Relaxed surfaces of CuN12Zr4Sc7 (R-3m)

Miller indices refer to the conventional cell with roughly a = 3.2 Å, c = 95.8 Å. A slab's termination, or an adsorbate's site, needn't be the most stable one. Unless it was free, the lattice is the bulk crystal's, which may come from another functional.

A (0001) slab with N12Sc7Zr4 beyond the crystal's formula (CuN24Sc14Zr8), relaxed in r2SCAN:
47
Lattice="3.2232 0 0 -1.6116 2.7913 0 0 0 75.0046" pbc="T T F"
N 0 0 7.536
Zr 0 1.861 8.304
N 1.612 0.93 9.995
Sc 0 0 11.028
N 0 1.861 12.569
Zr 1.612 0.93 13.783
N 0 0 15.081
Sc 0 1.861 16.46
N 1.612 0.93 17.69
Sc 0 0 19.012
N 0 1.861 20.287
Sc 1.612 0.93 21.576
N 0 0 22.879
Sc 0 1.861 24.145
N 1.612 0.93 25.469
Sc 0 0 26.709
N 0 1.861 28.064
Zr 1.612 0.93 29.359
N 0 0 30.674
Sc 0 1.861 31.999
N 1.612 0.93 33.264
Zr 0 0 34.723
N 0 1.861 35.663
Cu 0 1.861 37.502
N 0 1.861 39.341
Zr 1.612 0.93 40.282
N 0 0 41.74
Sc 0 1.861 43.006
N 1.612 0.93 44.331
Zr 0 0 45.645
N 0 1.861 46.94
Sc 1.612 0.93 48.295
N 0 0 49.536
Sc 0 1.861 50.86
N 1.612 0.93 52.126
Sc 0 0 53.429
N 0 1.861 54.717
Sc 1.612 0.93 55.993
N 0 0 57.315
Sc 0 1.861 58.544
N 1.612 0.93 59.923
Zr 0 0 61.222
N 0 1.861 62.435
Sc 1.612 0.93 63.976
N 0 0 65.009
Zr 0 1.861 66.7
N 1.612 0.93 67.468

A (0001) slab with CuN8Sc2Zr4 beyond the crystal's formula (Cu2N20Sc9Zr8), relaxed in r2SCAN:
39
Lattice="3.2232 0 0 -1.6116 2.7913 0 0 0 65.7204" pbc="T T F"
N 0 0 7.805
Zr 0 1.861 8.619
N 1.612 0.93 10.207
Sc 0 0 11.362
N 0 1.861 12.741
Zr 1.612 0.93 14.124
N 0 0 15.111
Cu 0 0 16.935
N 0 0 18.781
Zr 0 1.861 19.692
N 1.612 0.93 21.19
Sc 0 0 22.417
N 0 1.861 23.772
Zr 1.612 0.93 25.078
N 0 0 26.371
Sc 0 1.861 27.727
N 1.612 0.93 28.971
Sc 0 0 30.289
N 0 1.861 31.564
Sc 1.612 0.93 32.86
N 0 0 34.157
Sc 0 1.861 35.431
N 1.612 0.93 36.75
Sc 0 0 37.994
N 0 1.861 39.35
Zr 1.612 0.93 40.643
N 0 0 41.948
Sc 0 1.861 43.304
N 1.612 0.93 44.53
Zr 0 0 46.028
N 0 1.861 46.939
Cu 0 1.861 48.785
N 0 1.861 50.609
Zr 1.612 0.93 51.596
N 0 0 52.979
Sc 0 1.861 54.358
N 1.612 0.93 55.513
Zr 0 0 57.102
N 0 1.861 57.915
